Relaxed structures from a DFT study of these cases:
- an O vacancy with added H near the interface of amorphous SiO2 on amorphous InGaZnO4
- an O vacancy near the interface of amorphous SiO2 on amorphous InGaZnO4

They can include metastable forms and reference structures, such as a clean host or a free molecule. Learned potentials proposed many of the starting structures, and made any amorphous part.

A periodic cell (Ga20HIn20O149Si35Zn20, charge +2, net moment 1 μB), relaxed in r2SCAN:
245
Lattice="11 0 0 0 11 0 0 0 26.3236" pbc="T T T"
Si 9.315 10.08 0.126
O 4.744 10.282 0.104
O 7.625 9.974 0.227
O 6.727 1.896 0.351
O 9.782 0.547 0.46
Zn 8.846 2.145 0.547
O 4.658 3.749 0.53
O 1.571 7.483 0.509
Zn 0.476 5.798 0.554
Ga 6.277 0.173 0.725
O 2.165 2.523 0.721
O 2.09 10.431 0.804
In 5.424 5.792 0.888
O 9.573 6.007 1.011
O 6.682 7.446 1.144
O 10.011 9.035 1.189
Zn 3.032 3.892 1.944
In 8.657 7.557 1.925
Ga 0.917 8.749 1.88
O 9.078 3.21 2.149
In 1.885 1.023 2.176
O 1.084 4.749 2.185
O 6.045 10.85 2.503
Zn 4.572 9.438 2.631
O 4.319 5.438 2.662
Ga 10.701 3.637 2.836
O 2.674 8.489 2.833
O 10.954 7.499 3.108
O 0.727 10.302 3.12
O 6.036 2.904 3.176
O 3.488 10.97 3.336
O 0.51 2.083 3.397
Zn 7.878 2.478 3.422
O 3.179 2.586 3.444
Zn 3.66 7.032 3.713
O 8.165 8.543 3.719
Ga 5.569 4.569 3.78
Zn 0.831 5.921 3.84
Zn 7.389 10.295 3.842
O 7.036 5.693 3.934
In 5.02 1.269 3.977
O 8.555 0.834 4.226
O 5.116 8.295 4.197
Ga 2.223 9.87 4.156
O 10.351 4.545 4.491
In 10.635 0.613 4.61
Zn 6.798 7.458 4.844
In 9.959 8.142 4.83
O 2.403 6.183 4.945
Ga 2.527 2.238 5.143
O 6.172 10.973 5.285
O 1.743 0.59 5.428
In 8.405 4.973 5.364
O 4.796 4.676 5.461
O 7.288 3.188 5.628
O 2.667 9.032 5.706
O 10.687 9.818 5.708
O 4.245 1.961 5.919
Zn 4.999 9.394 5.9
O 8.612 6.992 6.003
Zn 10.821 3.578 6.242
Ga 3.139 4.991 6.246
O 0.19 6.994 6.198
In 7.836 1.198 6.337
O 1.829 3.58 6.288
O 10.046 1.772 6.368
Ga 1.909 7.548 6.508
Ga 5.653 3.547 6.713
O 6.136 7.955 6.841
O 9.425 4.679 7.283
O 8.179 10.267 7.315
In 2.023 10.498 7.268
O 3.159 6.449 7.42
Ga 9.989 6.507 7.538
Zn 10.032 10.149 7.454
O 4.242 10.213 7.538
Ga 4.485 1.037 7.63
O 6.128 1.89 7.644
O 6.51 4.89 7.818
O 3.974 3.964 7.878
Ga 7.467 8.669 7.896
Zn 5.216 6.625 7.964
O 1.558 8.606 8.165
O 2.727 1.322 8.262
Zn 10.348 1.728 8.401
Ga 2.382 3.12 8.441
O 0.324 0.028 8.478
O 8.437 2.175 8.568
Ga 7.997 4.012 8.62
O 8.775 7.497 8.694
O 0.387 6.148 8.843
O 0.559 3.233 8.859
In 2.313 7.021 9.432
O 4.398 7.695 9.449
Ga 6.714 1.611 9.484
O 6.854 9.195 9.587
O 4.994 0.783 9.652
In 4.748 9.692 9.711
Zn 4.896 4.293 9.752
Ga 10.858 4.674 9.779
Zn 0.814 9.632 9.935
O 8.995 4.892 9.957
O 6.606 3.38 10.151
Ga 8.131 6.558 10.199
O 3.142 3.138 10.255
O 2.697 10.137 10.498
O 3.607 5.66 10.588
O 6.435 6.18 10.596
In 2.992 1.157 10.698
O 10.243 10.459 10.843
In 8.234 9.996 10.884
O 7.43 0.874 11.036
O 1.381 8.045 11.129
Ga 4.904 6.92 11.27
O 0.712 4.959 11.426
O 9.692 2.584 11.537
Zn 2.61 4.357 11.641
O 9.044 6.947 11.834
Ga 10.553 0.967 11.886
O 4.819 8.783 11.891
In 7.633 2.729 12.011
O 1.301 1.595 12.075
H 9.006 6.074 12.273
O 3.792 0.488 12.536
In 0.351 6.882 12.504
In 2.776 9.233 12.585
Zn 10.828 3.73 12.654
O 7.622 9.479 12.804
O 5.668 2.591 12.883
O 4.641 6.387 13.08
Si 4.916 1.214 13.437
O 9.924 0.065 13.459
O 2.967 4.489 13.547
Ga 5.761 9.177 13.498
O 10.213 5.413 13.608
O 2.152 7.164 13.595
Zn 8.53 7.985 13.641
O 10.437 8.417 13.676
O 6.001 0.089 13.837
Zn 7.94 0.198 13.883
Si 3.305 6.088 13.914
O 1.371 10.281 13.851
O 8.274 2.127 14.04
In 1.857 1.466 14.152
O 10.954 2.628 14.204
Si 10.823 9.898 14.193
O 6.644 7.797 14.426
In 4.892 3.849 14.504
O 4.073 9.244 14.484
O 4.017 1.91 14.624
O 6.466 5.05 14.852
Si 9.543 2.528 15.014
Si 9.755 5.414 15.172
O 8.577 6.543 15.275
Si 6.903 6.493 15.376
O 3.662 5.879 15.527
O 9.169 3.988 15.606
O 10.345 9.983 15.745
O 1.689 1.742 16.133
O 0.01 5.781 16.094
Si 4.07 9.597 16.087
O 9.727 1.512 16.244
O 5.385 10.482 16.359
O 7.891 10.777 16.439
O 2.777 10.405 16.597
Si 9.5 10.986 16.699
O 4.431 3.789 16.786
O 6.511 6.849 16.897
Si 3.571 5.203 17.018
O 4.269 8.282 16.988
Si 6.507 0.19 17.232
O 6.217 1.801 17.206
Si 2.371 0.851 17.259
O 2.063 4.907 17.468
Si 0.553 5.52 17.589
Si 4.911 2.561 17.825
Si 5.289 7.36 17.83
O 3.702 1.52 17.934
O 4.37 6.045 18.133
O 9.896 10.72 18.223
O 0.598 6.987 18.26
O 10.603 4.527 18.435
O 1.346 0.648 18.487
O 6.532 10.662 18.756
O 5.918 8.108 19.124
Si 10.884 0.628 19.155
O 10.121 2.051 19.229
O 5.315 3.231 19.228
O 2.62 8.081 19.557
Si 10.373 3.559 19.722
Si 1.174 7.37 19.711
Si 5.94 9.597 19.832
O 4.389 9.909 20.186
O 3.15 4.027 20.41
O 1.352 6.008 20.545
O 0.196 8.388 20.492
O 0.064 0.005 20.622
O 0.697 3.491 20.631
Si 4.738 3.885 20.594
O 9.153 4.098 20.66
O 5.309 5.384 20.825
Si 3.356 8.832 20.797
Si 1.793 4.561 21.08
O 6.74 9.708 21.219
Si 0.613 9.692 21.378
O 2.22 9.639 21.615
O 4.088 7.677 21.687
O 5.061 2.968 21.878
Si 5.033 6.411 22.048
Si 8.865 3.954 22.251
O 6.488 6.96 22.434
O 7.601 2.997 22.504
O 1.922 4.694 22.675
Si 6.821 10.337 22.738
O 6.134 0.803 22.804
O 8.926 8.004 22.841
O 10.936 9.669 22.825
Si 6.157 2.403 22.927
O 10.21 3.43 22.976
O 8.55 5.388 22.99
O 8.415 10.572 23.004
Si 7.872 6.857 23.218
O 4.37 5.547 23.276
Si 9.472 9.427 23.421
O 6.173 9.377 23.846
Si 2.928 5.052 23.875
O 5.774 2.873 24.442
Si 10.596 3.435 24.554
O 2.385 6.343 24.706
O 0.757 2.341 24.812
O 2.985 3.692 24.771
O 7.604 6.9 24.828
O 9.645 9.405 25.017
O 3.016 0.922 25.138
O 2.848 9.085 25.067
O 10.926 4.924 25.162
O 9.154 3.163 25.29
Si 2.264 2.368 25.421
In 8.732 5.258 25.637
In 6.236 8.444 25.637
Si 2.772 7.572 25.695
Si 3.155 10.468 25.898
Si 5.95 3.207 26.021
O 4.331 7.284 26.171
O 6.884 4.54 26.254

A periodic cell (Ga20HIn20O149Si35Zn20, charge +3), relaxed in r2SCAN:
245
Lattice="11 0 0 0 11 0 0 0 26.3236" pbc="T T T"
Si 9.32 10.067 0.141
O 4.747 10.262 0.113
O 7.629 9.954 0.243
O 6.728 1.882 0.365
O 9.785 0.53 0.498
Zn 8.855 2.129 0.525
O 4.659 3.732 0.55
O 1.568 7.468 0.519
Zn 0.461 5.792 0.573
Ga 6.28 0.157 0.732
O 2.174 2.503 0.74
O 2.094 10.404 0.819
In 5.414 5.777 0.901
O 9.554 6.007 1.015
O 6.635 7.457 1.173
O 10.014 9.018 1.203
In 8.619 7.562 1.894
Ga 0.928 8.73 1.879
Zn 3.039 3.868 1.959
O 9.1 3.205 2.13
In 1.893 0.997 2.186
O 1.09 4.731 2.197
O 6.045 10.834 2.514
Zn 4.592 9.409 2.649
O 4.323 5.412 2.689
Ga 10.716 3.611 2.841
O 2.71 8.464 2.839
O 0.001 7.475 3.111
O 0.74 10.272 3.136
O 6.045 2.874 3.212
Zn 7.883 2.436 3.345
O 0.518 2.056 3.401
O 3.494 10.95 3.356
O 3.189 2.573 3.48
Zn 3.676 7.007 3.74
O 8.171 8.535 3.703
Ga 5.569 4.541 3.806
Zn 0.856 5.896 3.847
Zn 7.404 10.284 3.836
O 7.036 5.659 3.938
In 5.021 1.244 4.001
O 8.557 0.837 4.219
O 5.136 8.271 4.236
Ga 2.238 9.831 4.156
O 10.37 4.505 4.508
In 10.639 0.596 4.611
In 9.97 8.114 4.799
Zn 6.83 7.434 4.851
O 2.412 6.157 4.977
Ga 2.536 2.209 5.172
In 8.422 4.932 5.345
O 6.196 10.957 5.296
O 1.732 0.573 5.456
O 4.804 4.65 5.495
O 7.277 3.195 5.689
O 2.66 9.012 5.718
O 10.619 9.807 5.699
O 8.617 6.947 5.94
Zn 5.034 9.373 5.925
O 4.248 1.919 5.954
O 0.188 7.004 6.202
In 7.831 1.197 6.324
O 1.831 3.549 6.328
Zn 10.814 3.555 6.272
Ga 3.146 4.967 6.276
O 10.032 1.747 6.383
Ga 1.913 7.526 6.528
Ga 5.66 3.53 6.758
O 6.171 7.959 6.88
O 9.416 4.67 7.303
In 2.051 10.475 7.278
O 3.186 6.437 7.441
Zn 10.012 10.181 7.44
O 8.155 10.308 7.397
Ga 9.977 6.5 7.523
O 4.268 10.174 7.564
Ga 4.515 0.998 7.666
O 6.152 1.862 7.669
O 3.964 3.929 7.898
O 6.46 4.875 7.918
Zn 5.242 6.613 7.967
Ga 7.473 8.685 7.961
O 1.601 8.594 8.18
O 2.751 1.285 8.303
Zn 10.343 1.709 8.421
Ga 2.37 3.08 8.436
O 0.335 0.01 8.462
O 8.463 2.208 8.614
O 8.76 7.463 8.641
Ga 7.985 4.037 8.69
O 0.427 6.135 8.799
O 0.555 3.212 8.881
In 2.356 7.015 9.444
Ga 6.788 1.53 9.489
O 4.469 7.641 9.497
O 5.041 0.735 9.67
Ga 10.848 4.69 9.745
O 6.907 9.158 9.68
Zn 4.884 4.216 9.768
In 4.799 9.645 9.757
Zn 0.839 9.65 9.934
O 9.006 4.945 9.99
O 6.608 3.313 10.177
O 3.127 3.124 10.268
Ga 8.207 6.641 10.304
O 2.747 10.117 10.521
O 3.631 5.627 10.633
In 3.025 1.139 10.708
O 6.552 6.153 10.817
O 10.303 10.512 10.858
O 7.523 0.772 11.026
In 8.356 9.822 11.026
O 1.395 8.066 11.086
Ga 4.955 6.826 11.343
O 0.645 5.03 11.403
O 9.692 2.626 11.573
Zn 2.504 4.353 11.61
O 9.131 7.618 11.557
Ga 10.561 1.012 11.898
In 7.636 2.644 11.982
O 4.797 8.647 11.993
O 1.316 1.624 12.086
In 0.172 7.009 12.365
O 3.875 0.472 12.506
In 2.756 9.223 12.599
Zn 10.731 3.874 12.667
O 5.681 2.643 12.901
O 7.573 9.566 12.96
O 4.597 6.027 13.183
O 9.913 0.124 13.474
Si 4.901 1.264 13.454
O 2.123 7.19 13.499
Zn 8.515 7.933 13.463
Ga 5.747 9.237 13.545
O 2.66 4.46 13.555
O 10.12 5.573 13.586
O 10.415 8.456 13.758
O 1.365 10.322 13.833
Si 3.126 6.021 13.914
O 5.962 0.168 13.961
Zn 7.92 0.229 14.017
O 8.226 2.179 14.057
In 1.795 1.565 14.155
O 10.903 2.759 14.219
Si 10.818 9.952 14.208
In 4.768 3.983 14.332
O 6.601 7.665 14.292
O 3.935 2.024 14.546
O 4.07 9.247 14.512
Si 9.498 2.599 15.009
O 6.569 5.021 15.05
Si 9.767 5.512 15.164
H 7.327 4.43 15.301
O 8.601 6.636 15.42
O 9.035 4.096 15.523
O 3.56 5.819 15.516
Si 6.961 6.627 15.45
O 10.388 10.107 15.769
O 1.635 1.794 16.136
O 0.046 5.711 16.09
Si 4.022 9.606 16.113
O 9.667 1.619 16.268
O 5.394 10.387 16.43
O 7.889 10.817 16.414
O 2.755 10.473 16.571
Si 9.495 0.07 16.709
O 4.452 3.793 16.743
O 6.428 6.988 16.896
Si 3.54 5.157 17.023
O 4.113 8.273 17.009
Si 6.504 0.178 17.249
O 6.19 1.783 17.188
Si 2.328 0.901 17.256
O 2.051 4.83 17.51
Si 0.558 5.488 17.611
Si 4.898 2.571 17.807
O 3.668 1.56 17.919
Si 5.174 7.405 17.856
O 4.346 6.027 18.111
O 0.644 6.967 18.245
O 9.851 10.781 18.234
O 10.559 4.539 18.447
O 1.307 0.686 18.484
O 6.555 10.674 18.779
O 5.833 8.142 19.133
Si 10.856 0.658 19.18
O 5.308 3.249 19.205
O 10.085 2.075 19.272
O 2.646 8.099 19.563
Si 1.204 7.372 19.703
Si 10.345 3.584 19.753
Si 5.923 9.626 19.856
O 4.379 9.959 20.222
O 3.147 3.988 20.425
O 1.395 6.013 20.539
O 0.208 8.385 20.465
O 0.048 0.002 20.627
O 0.684 3.513 20.631
Si 4.739 3.885 20.59
O 9.139 4.138 20.695
O 5.275 5.399 20.812
Si 3.358 8.855 20.818
Si 1.8 4.558 21.086
O 6.736 9.703 21.234
Si 0.601 9.684 21.374
O 2.205 9.645 21.625
O 4.096 7.701 21.704
O 5.097 2.974 21.868
Si 5.02 6.414 22.052
Si 8.866 3.956 22.287
O 6.484 6.935 22.44
O 7.621 2.976 22.53
O 1.915 4.685 22.683
O 6.127 0.798 22.821
O 10.919 9.644 22.816
Si 6.812 10.331 22.756
Si 6.166 2.398 22.938
O 8.912 7.988 22.871
O 10.226 3.438 22.986
O 8.405 10.56 23.027
O 8.535 5.373 23.061
O 4.357 5.543 23.275
Si 7.852 6.85 23.251
Si 9.465 9.415 23.435
Si 2.921 5.041 23.882
O 6.156 9.367 23.854
O 5.775 2.872 24.452
Si 10.603 3.427 24.567
O 2.372 6.329 24.713
O 0.756 2.328 24.835
O 2.983 3.681 24.783
O 7.575 6.902 24.86
O 9.659 9.406 25.03
O 2.846 9.069 25.076
O 3.015 0.906 25.156
O 10.925 4.91 25.189
O 9.149 3.152 25.281
Si 2.266 2.356 25.436
In 8.726 5.245 25.634
In 6.201 8.439 25.647
Si 2.764 7.554 25.699
Si 3.155 10.45 25.907
Si 5.951 3.196 26.033
O 4.319 7.259 26.177
O 6.885 4.528 26.279

A periodic cell (Ga20HIn20O149Si35Zn20, charge +3), relaxed in r2SCAN:
245
Lattice="11 0 0 0 11 0 0 0 26.3236" pbc="T T T"
Si 9.329 10.064 0.144
O 4.749 10.256 0.119
O 7.638 9.946 0.256
O 6.744 1.877 0.371
O 9.798 0.523 0.518
Zn 8.874 2.124 0.499
O 1.583 7.458 0.513
O 4.674 3.716 0.555
Zn 0.464 5.79 0.565
Ga 6.287 0.15 0.729
O 2.177 2.491 0.739
O 2.093 10.386 0.816
In 5.417 5.768 0.884
O 9.555 6.005 1.001
O 6.622 7.46 1.163
O 10.028 9.009 1.198
In 8.607 7.564 1.856
Ga 0.95 8.724 1.866
Zn 3.05 3.855 1.952
O 9.124 3.208 2.104
In 1.893 0.983 2.178
O 1.105 4.722 2.188
O 6.051 10.838 2.515
Zn 4.604 9.408 2.643
O 4.333 5.406 2.681
Ga 10.739 3.598 2.828
O 2.739 8.462 2.836
O 0.043 7.46 3.091
O 0.748 10.254 3.142
O 6.066 2.867 3.228
Zn 7.898 2.413 3.283
O 0.526 2.039 3.4
O 3.498 10.954 3.351
O 3.199 2.576 3.487
Zn 3.706 7.006 3.733
O 8.184 8.536 3.673
Ga 5.574 4.536 3.8
Zn 0.886 5.883 3.84
Zn 7.419 10.284 3.824
O 7.035 5.661 3.912
In 5.027 1.241 4.003
O 8.563 0.845 4.205
O 5.157 8.276 4.245
Ga 2.255 9.826 4.154
O 10.397 4.48 4.503
In 10.64 0.59 4.619
Zn 6.854 7.44 4.838
In 9.992 8.111 4.75
O 2.443 6.149 4.972
Ga 2.543 2.186 5.172
In 8.447 4.928 5.28
O 6.217 10.957 5.296
O 1.721 0.559 5.465
O 4.816 4.642 5.495
O 7.294 3.217 5.724
O 2.693 9.019 5.717
O 10.573 9.8 5.693
O 8.645 6.935 5.891
Zn 5.046 9.382 5.935
O 4.249 1.888 5.952
O 0.224 7.001 6.154
In 7.816 1.203 6.312
O 1.829 3.535 6.327
Zn 10.807 3.522 6.283
Ga 3.156 4.953 6.271
O 10.007 1.728 6.409
Ga 1.945 7.523 6.511
Ga 5.68 3.553 6.77
O 6.2 7.977 6.889
O 9.421 4.693 7.264
In 2.064 10.462 7.296
O 3.213 6.429 7.438
Zn 10.003 10.168 7.44
Ga 10.014 6.511 7.468
O 8.141 10.371 7.46
O 4.301 10.177 7.593
Ga 4.519 1.008 7.687
O 6.149 1.901 7.694
O 3.946 3.891 7.878
O 6.46 4.908 7.934
Zn 5.229 6.64 7.945
Ga 7.466 8.74 7.981
O 1.607 8.572 8.152
O 2.737 1.272 8.289
Ga 2.315 3.055 8.392
Zn 10.298 1.671 8.467
O 0.328 10.989 8.465
Ga 8.045 4.108 8.597
O 8.825 7.529 8.574
O 8.447 2.288 8.671
O 0.502 3.211 8.837
O 0.43 6.121 8.774
In 2.34 7.022 9.436
Ga 6.771 1.645 9.533
O 4.491 7.661 9.513
O 5.027 0.791 9.687
Zn 4.753 4.097 9.735
O 6.943 9.078 9.743
Ga 10.864 4.69 9.757
In 4.828 9.687 9.813
O 9.007 5.014 9.954
Zn 0.816 9.668 9.978
O 3.031 3.113 10.24
Ga 8.376 6.762 10.241
O 6.547 3.43 10.287
O 2.733 10.113 10.504
O 3.642 5.603 10.569
In 2.973 1.135 10.727
H 6.649 5.253 10.843
O 6.63 6.234 10.836
O 10.284 10.581 10.848
O 7.477 0.794 11.021
O 1.383 8.055 11.084
In 8.357 9.868 11.099
Ga 4.859 6.898 11.32
O 0.661 5.008 11.406
O 9.637 2.635 11.604
Zn 2.529 4.358 11.636
O 9.162 7.663 11.585
O 4.825 8.749 11.939
Ga 10.54 1.038 11.961
O 1.304 1.624 12.098
In 7.598 2.582 12.118
In 0.199 6.997 12.426
O 3.811 0.452 12.522
In 2.761 9.236 12.633
Zn 10.712 3.863 12.689
O 5.624 2.59 12.912
O 7.605 9.558 13.007
O 4.571 6.276 13.068
O 9.899 0.085 13.488
Si 4.864 1.218 13.467
O 2.843 4.466 13.543
O 2.1 7.173 13.521
O 10.149 5.537 13.587
Zn 8.507 7.916 13.577
Ga 5.751 9.21 13.563
O 10.424 8.437 13.789
O 5.946 0.129 13.93
Si 3.201 6.062 13.896
O 1.354 10.317 13.857
O 8.229 2.117 14.13
Zn 7.904 0.176 14.155
In 1.79 1.528 14.188
O 10.898 2.672 14.191
Si 10.809 9.933 14.236
O 6.558 7.7 14.319
In 4.823 3.875 14.512
O 4.041 9.247 14.506
O 3.926 1.939 14.604
O 6.432 5.014 14.887
Si 9.514 2.579 15.052
Si 9.723 5.496 15.161
O 8.517 6.59 15.287
Si 6.845 6.484 15.359
O 3.589 5.858 15.504
O 9.15 4.059 15.58
O 10.374 10.077 15.797
O 10.971 5.843 16.1
Si 4.019 9.601 16.113
O 1.636 1.794 16.168
O 9.71 1.59 16.303
O 5.385 10.407 16.402
O 7.882 10.835 16.406
O 2.75 10.462 16.585
Si 9.496 0.054 16.739
O 4.379 3.788 16.784
O 6.426 6.906 16.854
Si 3.515 5.2 17.014
O 4.148 8.277 17.008
Si 6.484 0.189 17.242
O 6.156 1.79 17.192
Si 2.321 0.886 17.28
O 2.008 4.905 17.463
Si 0.511 5.549 17.593
Si 4.87 2.57 17.833
Si 5.216 7.376 17.821
O 3.654 1.542 17.965
O 4.326 6.04 18.12
O 0.598 7.001 18.286
O 9.825 10.765 18.271
O 10.55 4.559 18.432
O 1.29 0.653 18.496
O 6.554 10.668 18.764
O 5.872 8.124 19.103
Si 10.842 0.656 19.196
O 5.308 3.245 19.223
O 10.084 2.082 19.266
O 2.629 8.101 19.577
Si 10.345 3.599 19.729
Si 1.183 7.386 19.732
Si 5.937 9.601 19.832
O 4.394 9.937 20.203
O 3.147 4.022 20.417
O 0.203 8.408 20.504
O 0.685 3.524 20.61
Si 4.737 3.898 20.594
O 1.375 6.034 20.579
O 0.044 0.026 20.655
O 9.142 4.148 20.685
O 5.292 5.404 20.82
Si 3.361 8.857 20.815
Si 1.793 4.568 21.083
O 6.745 9.689 21.218
Si 0.614 9.71 21.394
O 2.222 9.668 21.628
O 4.098 7.704 21.709
O 5.081 2.988 21.881
Si 5.025 6.42 22.054
Si 8.87 3.963 22.273
O 7.617 2.993 22.523
O 6.487 6.944 22.455
O 1.918 4.655 22.684
Si 6.821 10.333 22.731
O 6.138 0.802 22.786
O 10.94 9.667 22.843
Si 6.167 2.4 22.925
O 8.927 7.995 22.869
O 10.231 3.439 22.972
O 8.414 10.564 23.011
O 8.547 5.378 23.061
Si 7.865 6.858 23.247
O 4.359 5.545 23.276
Si 9.475 9.426 23.431
O 6.164 9.387 23.849
Si 2.925 5.032 23.875
O 5.783 2.848 24.453
Si 10.612 3.424 24.549
O 2.366 6.321 24.701
O 0.764 2.325 24.827
O 2.993 3.679 24.792
O 7.591 6.909 24.859
O 9.654 9.415 25.029
O 2.854 9.062 25.069
O 3.018 0.898 25.159
O 10.931 4.903 25.184
O 9.156 3.145 25.261
Si 2.272 2.35 25.432
In 8.734 5.239 25.613
In 6.203 8.437 25.627
Si 2.77 7.543 25.684
Si 3.158 10.44 25.904
Si 5.962 3.185 26.027
O 4.327 7.246 26.154
O 6.891 4.522 26.264

A periodic cell (Ga20HIn20O149Si35Zn20, charge +3), relaxed in r2SCAN:
245
Lattice="11 0 0 0 11 0 0 0 26.3236" pbc="T T T"
Si 9.323 10.078 0.144
O 4.752 10.277 0.109
O 7.633 9.966 0.248
O 6.735 1.895 0.374
O 9.791 0.54 0.499
Zn 8.864 2.141 0.523
O 1.576 7.476 0.521
O 4.664 3.744 0.555
Zn 0.467 5.798 0.564
Ga 6.284 0.169 0.733
O 2.175 2.51 0.736
O 2.101 10.411 0.818
In 5.422 5.791 0.899
O 9.562 6.016 1.009
O 6.646 7.468 1.167
O 10.022 9.028 1.203
In 8.63 7.569 1.893
Ga 0.937 8.739 1.879
Zn 3.051 3.875 1.953
O 9.116 3.208 2.132
In 1.902 1.004 2.182
O 1.1 4.737 2.191
O 6.053 10.844 2.515
O 4.338 5.424 2.69
Zn 4.601 9.42 2.65
Ga 10.732 3.614 2.842
O 2.722 8.476 2.841
O 0.011 7.483 3.111
O 0.751 10.28 3.137
O 6.061 2.887 3.213
Zn 7.897 2.443 3.347
O 0.538 2.063 3.413
O 3.503 10.963 3.356
O 3.205 2.586 3.477
Zn 3.691 7.019 3.737
O 8.185 8.542 3.704
Ga 5.586 4.554 3.806
Zn 0.866 5.902 3.839
Zn 7.416 10.292 3.834
O 7.054 5.668 3.936
In 5.033 1.256 3.998
O 8.57 0.843 4.221
O 5.15 8.282 4.238
Ga 2.25 9.843 4.16
O 10.385 4.508 4.509
In 10.65 0.599 4.615
Zn 6.845 7.443 4.849
In 9.982 8.117 4.803
O 2.424 6.162 4.968
Ga 2.545 2.212 5.164
In 8.438 4.935 5.345
O 6.208 10.969 5.293
O 1.748 0.575 5.458
O 4.829 4.673 5.501
O 7.29 3.2 5.689
O 2.673 9.017 5.718
O 10.634 9.809 5.704
O 8.631 6.947 5.943
Zn 5.055 9.388 5.923
O 4.263 1.937 5.95
O 0.199 6.995 6.201
In 7.841 1.2 6.328
O 1.842 3.554 6.321
Zn 10.823 3.557 6.277
Ga 3.157 4.966 6.261
O 10.043 1.749 6.387
Ga 1.923 7.528 6.514
Ga 5.677 3.534 6.758
O 6.191 7.969 6.878
O 9.424 4.669 7.308
In 2.063 10.476 7.282
O 3.192 6.434 7.43
Zn 10.019 10.18 7.445
O 8.162 10.306 7.395
Ga 9.986 6.496 7.524
O 4.284 10.196 7.557
Ga 4.527 1.022 7.663
O 6.171 1.87 7.677
O 3.978 3.935 7.894
O 6.467 4.866 7.941
Zn 5.247 6.603 7.911
Ga 7.484 8.69 7.979
O 1.598 8.589 8.169
O 2.758 1.294 8.295
Zn 10.354 1.704 8.427
Ga 2.384 3.091 8.428
O 0.346 0.009 8.463
O 8.476 2.196 8.628
O 8.78 7.468 8.645
Ga 7.997 4.024 8.717
O 0.434 6.132 8.812
O 0.57 3.21 8.872
In 2.349 7.016 9.426
O 4.466 7.685 9.425
Ga 6.812 1.523 9.513
O 5.044 0.77 9.672
O 6.913 9.157 9.697
In 4.809 9.692 9.738
Zn 4.917 4.203 9.765
Ga 10.875 4.678 9.756
Zn 0.829 9.641 9.934
O 9.034 4.94 9.998
O 6.637 3.304 10.207
O 3.147 3.13 10.26
Ga 8.242 6.633 10.302
O 2.74 10.118 10.476
O 3.665 5.654 10.617
In 2.994 1.142 10.693
O 6.569 6.181 10.794
O 10.283 10.483 10.847
O 7.508 0.728 11.057
O 1.421 8.056 11.1
In 8.347 9.777 11.101
Ga 4.973 6.932 11.159
O 0.697 4.981 11.412
O 9.663 2.586 11.575
Zn 2.567 4.358 11.613
O 9.152 7.588 11.578
Ga 10.539 0.977 11.903
O 4.821 8.705 11.937
O 1.303 1.579 12.075
In 7.609 2.592 12.054
In 0.202 6.967 12.372
O 3.826 0.43 12.489
In 2.757 9.229 12.574
Zn 10.726 3.818 12.651
O 5.633 2.583 12.904
O 4.587 6.286 13.132
O 7.606 9.433 13.063
Si 4.88 1.197 13.425
O 9.9 0.049 13.461
O 2.923 4.433 13.537
O 2.094 7.107 13.513
Zn 8.561 7.817 13.521
Ga 5.747 9.227 13.542
O 10.169 5.511 13.567
H 5.318 6.773 13.657
O 10.457 8.399 13.777
O 1.361 10.288 13.848
O 5.984 0.117 13.869
Si 3.154 6.011 13.955
Zn 7.936 0.165 14.095
O 8.242 2.115 14.086
In 1.782 1.48 14.162
O 10.915 2.675 14.19
Si 10.814 9.901 14.219
O 6.335 7.559 14.329
O 4.039 9.248 14.484
O 3.941 1.867 14.596
In 4.835 3.776 14.57
Si 9.516 2.576 15.022
O 6.386 4.981 14.976
Si 9.727 5.483 15.128
O 8.494 6.59 15.193
Si 6.843 6.443 15.416
O 3.565 5.856 15.539
O 9.133 4.057 15.555
O 10.364 10.063 15.777
O 1.658 1.754 16.145
O 10.939 5.849 16.105
Si 4.034 9.591 16.094
O 9.709 1.585 16.274
O 5.385 10.431 16.357
O 7.878 10.836 16.393
O 2.754 10.414 16.602
Si 9.493 0.05 16.717
O 4.34 3.768 16.808
O 6.511 6.901 16.917
Si 3.503 5.195 17.049
O 4.222 8.261 16.976
Si 6.481 0.194 17.223
O 6.147 1.797 17.188
Si 2.324 0.85 17.272
O 1.99 4.931 17.487
Si 0.483 5.563 17.602
Si 5.255 7.37 17.841
Si 4.856 2.549 17.853
O 3.653 1.506 17.968
O 4.355 6.035 18.121
O 0.563 7.021 18.28
O 9.819 10.768 18.251
O 10.53 4.566 18.437
O 1.283 0.637 18.481
O 6.534 10.663 18.742
O 5.878 8.124 19.129
Si 10.835 0.653 19.183
O 10.089 2.085 19.249
O 5.291 3.229 19.238
O 2.61 8.109 19.559
Si 10.335 3.597 19.733
Si 1.164 7.397 19.725
Si 5.928 9.615 19.836
O 4.38 9.941 20.188
O 3.136 4.029 20.418
O 0.187 8.412 20.508
O 0.032 0.028 20.643
O 0.675 3.531 20.614
Si 4.724 3.895 20.609
O 1.362 6.036 20.554
O 9.128 4.136 20.685
O 5.287 5.399 20.82
Si 3.348 8.86 20.801
Si 1.781 4.579 21.084
O 6.734 9.724 21.218
Si 0.602 9.717 21.393
O 2.212 9.67 21.617
O 4.087 7.703 21.686
O 5.061 2.987 21.895
Si 5.02 6.427 22.048
Si 8.857 3.967 22.276
O 6.482 6.957 22.438
O 7.6 3.002 22.526
O 1.909 4.69 22.682
Si 6.814 10.346 22.743
O 6.126 0.812 22.812
O 10.931 9.68 22.842
Si 6.154 2.41 22.942
O 8.918 8.007 22.864
O 10.215 3.444 22.979
O 8.539 5.391 23.043
O 8.407 10.576 23.016
Si 7.856 6.867 23.239
O 4.353 5.559 23.272
Si 9.467 9.434 23.435
O 6.163 9.382 23.846
Si 2.92 5.051 23.878
O 5.774 2.873 24.462
Si 10.601 3.437 24.557
O 2.372 6.337 24.714
O 0.756 2.341 24.828
O 2.985 3.692 24.782
O 7.581 6.914 24.85
O 9.647 9.415 25.031
O 2.851 9.077 25.074
O 3.014 0.915 25.151
O 10.925 4.921 25.178
O 9.15 3.163 25.279
Si 2.266 2.365 25.431
In 8.729 5.259 25.626
In 6.212 8.453 25.64
Si 2.77 7.563 25.698
Si 3.159 10.459 25.903
Si 5.955 3.206 26.038
O 4.327 7.271 26.173
O 6.888 4.54 26.276
